Relaxed structures from a DFT study of tBuCOOH adsorbed on amorphous SiO2 with 4.1 OH per nm²

They can include metastable forms and reference structures, such as a clean host or a free molecule. Learned potentials proposed many of the starting structures, and made any amorphous part.

A slab (C5H22O62Si29), relaxed in r2SCAN+rVV10 with the first 34 atoms held:
118
Lattice="12.0481 0 0 -0.1842 12.0409 0 0 0 32" pbc="T T F"
H 6.495 8.504 5
H 1.397 2.37 5.221
H 5.891 4.253 5.189
H 11.44 11.547 5.236
O 0.269 11.591 5.618
O 0.771 2.226 5.933
O 8.161 3.645 6.092
H 10.633 4.226 6.212
Si 6.606 3.958 6.436
Si 6.571 8.685 6.449
Si 0.771 0.764 6.654
O 7.192 10.182 6.744
H 2.94 4.14 6.884
Si 9.444 3.98 7.027
O 5.941 2.668 7.147
O 7.549 7.546 7.092
O 5.076 8.57 7.086
O 2.237 0.405 7.21
O 6.488 5.182 7.481
O 9.145 0.083 7.704
O 11.695 0.874 7.784
O 9.067 5.368 7.81
O 3.884 10.753 7.875
O 9.703 2.679 7.951
Si 7.654 6.183 7.968
Si 7.948 10.878 8
Si 3.326 0.06 8.346
Si 10.2 1.178 8.301
Si 4.285 9.267 8.312
O 8.806 9.659 8.647
O 2.967 8.441 8.835
O 6.863 11.426 9.101
O 5.329 9.28 9.562
O 2.308 11.819 9.685
Si 3.018 4.295 8.328
O 3.014 5.89 8.459
O 4.47 1.165 8.66
Si 5.366 2.514 8.669
O 4.386 3.747 8.989
O 1.808 3.588 9.148
O 7.325 6.417 9.537
Si 2.85 7.02 9.57
O 6.523 2.616 9.816
O 10.352 1.096 9.9
Si 9.2 9.472 10.214
O 1.401 6.785 10.268
O 11.723 3.286 10.534
O 10.685 10.001 10.499
O 4.133 7.028 10.577
Si 1.29 3.311 10.659
O 9.007 7.959 10.711
Si 7.111 11.489 10.706
O 9.034 3.186 10.763
Si 10.445 2.373 10.901
Si 4.965 8.398 10.911
O 7.972 0.859 11.038
Si 7.608 2.431 11.011
Si 7.664 7.078 10.967
Si 2.015 0.282 11.143
O 8.182 10.359 11.102
O 1.939 1.918 11.219
O 0.342 11.781 11.391
O 6.411 7.989 11.489
O 1.685 4.574 11.634
Si 1.172 6.127 11.737
O 5.873 11.325 11.734
Si 11.43 10.567 11.815
O 3.979 9.256 11.854
O 7.957 6.045 12.168
O 2.781 11.624 12.259
O 10.717 1.836 12.389
O 11.719 6.139 12.357
O 0.227 9.306 12.364
O 7.14 2.75 12.527
O 1.972 7.18 12.697
O 10.372 11.217 12.885
H 3.479 3.744 13.019
Si 3.38 10.28 12.956
Si 1.178 8.451 13.368
Si 5.968 11.267 13.386
Si 10.322 0.694 13.46
H 8.03 10.393 13.534
H 4.168 2.243 13.671
Si 8.269 6.44 13.729
O 8.783 0.966 13.841
O 9.723 7.182 13.761
Si 7.404 1.854 13.886
C 3.955 3.289 13.887
Si 11.214 6.586 13.863
O 2.285 9.505 13.876
O 7.137 10.238 13.862
O 4.58 10.682 13.941
O 6.263 0.714 13.967
H 4.901 3.802 14.067
H 7.031 8.29 14.156
O 7.122 7.352 14.379
O 0.173 7.748 14.43
H 1.092 0.938 14.632
O 8.408 5.077 14.61
H 2.255 5.357 14.565
O 11.318 0.844 14.736
O 1.974 1.373 14.692
H 11.842 4.641 14.944
H 9.326 4.933 14.911
O 11.132 5.311 14.855
H 11.498 1.769 15.003
C 1.794 2.66 14.951
O 0.663 3.138 15.053
C 3.08 3.43 15.142
H 7.594 3.701 15.069
O 7.297 2.774 15.184
C 2.769 4.898 15.411
H 3.702 5.443 15.561
H 4.076 1.768 16.147
C 3.815 2.808 16.343
H 2.149 5.024 16.3
H 4.739 3.362 16.513
H 3.207 2.858 17.25

A slab (C5H22O62Si29), relaxed in r2SCAN+rVV10 with the first 34 atoms held:
118
Lattice="12.0481 0 0 -0.1842 12.0409 0 0 0 32" pbc="T T F"
H 6.495 8.504 5
H 1.397 2.37 5.221
H 5.891 4.253 5.189
H 11.44 11.547 5.236
O 0.269 11.591 5.618
O 0.771 2.226 5.933
O 8.161 3.645 6.092
H 10.633 4.226 6.212
Si 6.606 3.958 6.436
Si 6.571 8.685 6.449
Si 0.771 0.764 6.654
O 7.192 10.182 6.744
H 2.94 4.14 6.884
Si 9.444 3.98 7.027
O 5.941 2.668 7.147
O 7.549 7.546 7.092
O 5.076 8.57 7.086
O 2.237 0.405 7.21
O 6.488 5.182 7.481
O 9.145 0.083 7.704
O 11.695 0.874 7.784
O 9.067 5.368 7.81
O 3.884 10.753 7.875
O 9.703 2.679 7.951
Si 7.654 6.183 7.968
Si 7.948 10.878 8
Si 3.326 0.06 8.346
Si 10.2 1.178 8.301
Si 4.285 9.267 8.312
O 8.806 9.659 8.647
O 2.967 8.441 8.835
O 6.863 11.426 9.101
O 5.329 9.28 9.562
O 2.308 11.819 9.685
Si 3.019 4.297 8.326
O 3.033 5.893 8.447
O 4.471 1.163 8.659
Si 5.365 2.513 8.668
O 4.383 3.744 8.991
O 1.806 3.603 9.149
O 7.325 6.416 9.537
Si 2.854 7.016 9.561
O 6.521 2.619 9.814
O 10.352 1.099 9.901
O 1.401 6.773 10.244
Si 9.195 9.476 10.218
O 11.727 3.283 10.537
O 10.674 10.012 10.514
O 4.13 7.027 10.577
O 9.035 3.193 10.747
Si 1.293 3.313 10.66
O 9.007 7.96 10.713
Si 7.108 11.493 10.706
Si 10.444 2.376 10.903
Si 4.968 8.394 10.909
O 7.97 0.863 11.033
Si 7.614 2.436 11.003
Si 7.667 7.077 10.966
Si 2.006 0.284 11.14
O 8.165 10.353 11.104
O 1.953 1.921 11.209
O 0.331 11.793 11.384
O 6.411 7.981 11.492
O 1.691 4.577 11.637
Si 1.166 6.128 11.717
O 5.864 11.339 11.731
Si 11.411 10.593 11.832
O 3.992 9.253 11.861
O 7.96 6.04 12.166
O 11.709 6.145 12.323
O 2.773 11.617 12.252
O 10.691 1.859 12.398
O 0.209 9.329 12.383
O 7.147 2.762 12.519
O 1.959 7.188 12.674
O 10.352 11.248 12.89
Si 3.369 10.273 12.951
H 3.698 4.569 13.127
Si 1.163 8.454 13.361
Si 5.947 11.294 13.381
Si 10.322 0.728 13.494
H 4.649 3.156 13.602
H 8.02 10.471 13.611
Si 8.273 6.422 13.729
O 8.75 0.941 13.832
Si 11.219 6.563 13.84
O 9.727 7.159 13.772
O 6.206 0.758 13.947
Si 7.399 1.859 13.877
O 2.287 9.488 13.874
O 7.114 10.281 13.884
O 4.557 10.711 13.941
C 4.206 4.087 13.962
H 7.023 8.263 14.152
H 5.026 4.73 14.287
H 3.455 1.57 14.388
O 2.493 1.685 14.358
O 7.123 7.329 14.386
O 0.173 7.723 14.419
O 8.409 5.058 14.609
C 2.142 2.915 14.734
O 0.947 3.176 14.742
O 11.261 0.913 14.78
H 11.868 1.675 14.78
H 11.885 4.598 14.819
O 11.164 5.258 14.799
H 2.116 5.676 14.77
H 9.33 4.886 14.881
H 7.586 3.694 15.075
C 3.251 3.865 15.148
O 7.269 2.773 15.179
C 2.65 5.195 15.589
H 3.45 5.868 15.898
H 4.543 2.31 16.028
C 4.017 3.222 16.319
H 1.96 5.068 16.424
H 4.779 3.922 16.663
H 3.35 2.996 17.153

A slab (C5H22O62Si29), relaxed in r2SCAN+rVV10 with the first 34 atoms held:
118
Lattice="12.0481 0 0 -0.1842 12.0409 0 0 0 32" pbc="T T F"
H 6.495 8.504 5
H 1.397 2.37 5.221
H 5.891 4.253 5.189
H 11.44 11.547 5.236
O 0.269 11.591 5.618
O 0.771 2.226 5.933
O 8.161 3.645 6.092
H 10.633 4.226 6.212
Si 6.606 3.958 6.436
Si 6.571 8.685 6.449
Si 0.771 0.764 6.654
O 7.192 10.182 6.744
H 2.94 4.14 6.884
Si 9.444 3.98 7.027
O 5.941 2.668 7.147
O 7.549 7.546 7.092
O 5.076 8.57 7.086
O 2.237 0.405 7.21
O 6.488 5.182 7.481
O 9.145 0.083 7.704
O 11.695 0.874 7.784
O 9.067 5.368 7.81
O 3.884 10.753 7.875
O 9.703 2.679 7.951
Si 7.654 6.183 7.968
Si 7.948 10.878 8
Si 3.326 0.06 8.346
Si 10.2 1.178 8.301
Si 4.285 9.267 8.312
O 8.806 9.659 8.647
O 2.967 8.441 8.835
O 6.863 11.426 9.101
O 5.329 9.28 9.562
O 2.308 11.819 9.685
Si 3.012 4.29 8.332
O 2.987 5.883 8.482
O 4.471 1.165 8.662
Si 5.367 2.516 8.671
O 4.387 3.75 8.988
O 1.808 3.561 9.142
O 7.317 6.418 9.534
Si 2.838 7.026 9.583
O 6.529 2.619 9.818
O 10.357 1.093 9.9
Si 9.199 9.464 10.211
O 1.394 6.822 10.294
O 11.731 3.277 10.549
O 10.69 9.984 10.475
O 4.127 7.033 10.583
Si 1.298 3.312 10.662
O 9 7.953 10.711
Si 7.113 11.488 10.704
O 9.05 3.176 10.78
Si 10.46 2.36 10.912
Si 4.96 8.403 10.913
O 7.984 0.855 11.026
Si 7.619 2.426 11.009
Si 7.653 7.077 10.965
Si 2.015 0.287 11.141
O 8.183 10.355 11.104
O 1.95 1.92 11.227
O 0.336 11.788 11.365
O 6.408 7.997 11.49
O 1.695 4.592 11.604
O 5.875 11.337 11.735
Si 1.164 6.13 11.752
Si 11.447 10.554 11.78
O 3.977 9.265 11.857
O 7.932 6.039 12.164
O 0.27 9.308 12.316
O 2.768 11.627 12.266
O 10.741 1.804 12.398
O 11.704 6.158 12.355
O 7.159 2.73 12.53
O 1.968 7.163 12.733
H 3.688 4.03 12.948
O 10.377 11.183 12.853
Si 3.371 10.284 12.962
Si 10.312 0.655 13.434
H 4.238 2.404 13.409
Si 1.177 8.455 13.363
H 7.982 10.314 13.41
Si 5.96 11.27 13.387
C 4.148 3.439 13.741
Si 8.241 6.447 13.724
O 9.68 7.227 13.729
O 8.773 0.896 13.817
Si 11.173 6.631 13.846
O 7.127 10.231 13.849
Si 7.423 1.831 13.884
H 5.149 3.833 13.921
O 2.282 9.505 13.885
O 4.57 10.694 13.945
O 6.262 0.713 13.984
H 6.982 8.279 14.153
O 7.082 7.342 14.377
O 0.125 7.802 14.41
O 0.992 3.688 14.475
H 0.932 1.429 14.633
O 8.409 5.094 14.611
O 11.292 0.864 14.727
H 2.783 5.61 14.694
O 1.875 1.672 14.774
C 1.961 2.998 14.752
H 11.808 4.712 14.82
H 9.34 4.962 14.888
O 11.08 5.372 14.857
C 3.343 3.537 15.049
H 7.663 3.687 15.053
O 7.392 2.752 15.184
H 11.097 0.376 15.53
C 3.238 5 15.475
H 4.238 5.391 15.671
H 4.153 1.669 15.826
C 4.024 2.704 16.14
H 5.011 3.119 16.344
H 2.643 5.108 16.384
H 3.442 2.718 17.064

A slab (C5H22O62Si29), relaxed in r2SCAN+rVV10 with the first 34 atoms held:
118
Lattice="12.0481 0 0 -0.1842 12.0409 0 0 0 32" pbc="T T F"
H 6.495 8.504 5
H 1.397 2.37 5.221
H 5.891 4.253 5.189
H 11.44 11.547 5.236
O 0.269 11.591 5.618
O 0.771 2.226 5.933
O 8.161 3.645 6.092
H 10.633 4.226 6.212
Si 6.606 3.958 6.436
Si 6.571 8.685 6.449
Si 0.771 0.764 6.654
O 7.192 10.182 6.744
H 2.94 4.14 6.884
Si 9.444 3.98 7.027
O 5.941 2.668 7.147
O 7.549 7.546 7.092
O 5.076 8.57 7.086
O 2.237 0.405 7.21
O 6.488 5.182 7.481
O 9.145 0.083 7.704
O 11.695 0.874 7.784
O 9.067 5.368 7.81
O 3.884 10.753 7.875
O 9.703 2.679 7.951
Si 7.654 6.183 7.968
Si 7.948 10.878 8
Si 3.326 0.06 8.346
Si 10.2 1.178 8.301
Si 4.285 9.267 8.312
O 8.806 9.659 8.647
O 2.967 8.441 8.835
O 6.863 11.426 9.101
O 5.329 9.28 9.562
O 2.308 11.819 9.685
Si 3.022 4.299 8.33
O 3.014 5.894 8.467
O 4.469 1.166 8.661
Si 5.369 2.513 8.671
O 4.391 3.75 8.989
O 1.816 3.593 9.152
O 7.315 6.416 9.534
Si 2.845 7.023 9.58
O 6.523 2.611 9.823
O 10.356 1.098 9.9
Si 9.196 9.467 10.215
O 1.403 6.781 10.287
O 11.723 3.296 10.521
O 10.679 9.994 10.504
O 4.127 7.034 10.588
Si 1.287 3.319 10.658
O 9.002 7.951 10.704
Si 7.114 11.489 10.705
O 9.041 3.185 10.758
Si 10.453 2.375 10.902
Si 4.963 8.404 10.912
O 7.983 0.855 11.037
Si 7.62 2.426 11.012
Si 7.656 7.078 10.962
Si 2.002 0.281 11.136
O 8.172 10.348 11.102
O 1.933 1.919 11.217
O 0.329 11.786 11.368
O 6.408 7.995 11.486
O 1.684 4.571 11.649
O 5.873 11.338 11.734
Si 1.166 6.125 11.761
Si 11.421 10.577 11.816
O 3.982 9.267 11.858
O 7.931 6.043 12.165
O 2.765 11.63 12.263
O 10.742 1.854 12.39
O 11.71 6.14 12.371
O 0.236 9.324 12.36
O 7.167 2.742 12.534
O 1.966 7.188 12.715
H 3.416 2.969 12.895
O 10.366 11.233 12.877
Si 3.373 10.286 12.958
Si 1.163 8.463 13.376
Si 5.976 11.274 13.383
Si 10.385 0.716 13.484
H 8.039 10.412 13.57
H 4.331 4.246 13.718
Si 8.233 6.471 13.722
O 9.684 7.225 13.729
C 3.968 3.216 13.801
O 8.834 0.978 13.865
Si 7.457 1.851 13.894
H 4.839 2.571 13.859
Si 11.17 6.612 13.86
O 2.288 9.503 13.884
O 7.135 10.236 13.858
O 4.576 10.707 13.937
O 6.307 0.713 13.979
H 7.017 8.335 14.131
H 2.211 1.144 14.325
O 7.077 7.392 14.347
O 0.137 7.77 14.425
O 8.354 5.126 14.63
O 11.392 0.826 14.73
H 2.893 5.363 14.675
O 1.966 5.102 14.759
H 11.852 1.662 14.901
C 1.85 3.782 14.942
H 11.679 4.625 14.909
H 9.281 4.987 14.918
O 11.015 5.351 14.86
O 0.714 3.334 14.999
C 3.12 2.976 15.06
H 7.581 3.717 15.062
C 2.773 1.496 15.191
O 7.307 2.783 15.182
H 3.694 0.917 15.26
H 2.174 1.306 16.082
H 4.173 4.505 16.244
C 3.894 3.45 16.303
H 4.819 2.876 16.372
H 3.314 3.296 17.214

The free adsorbate (C5H10O2), relaxed in r2SCAN+rVV10:
17
C5H10O2
C 0.9 -0.025 -1.238
C 0.039 0.124 0.023
C -0.27 1.594 0.285
C 0.772 -0.488 1.226
C -1.268 -0.627 -0.17
O -2.375 -0.167 -0.053
O -1.065 -1.931 -0.486
H 0.387 0.379 -2.114
H 1.145 -1.068 -1.431
H 1.83 0.531 -1.106
H 0.663 2.141 0.434
H -0.804 2.039 -0.555
H -0.891 1.714 1.172
H 1.016 -1.535 1.05
H 1.7 0.061 1.398
H 0.166 -0.419 2.132
H -1.946 -2.323 -0.566
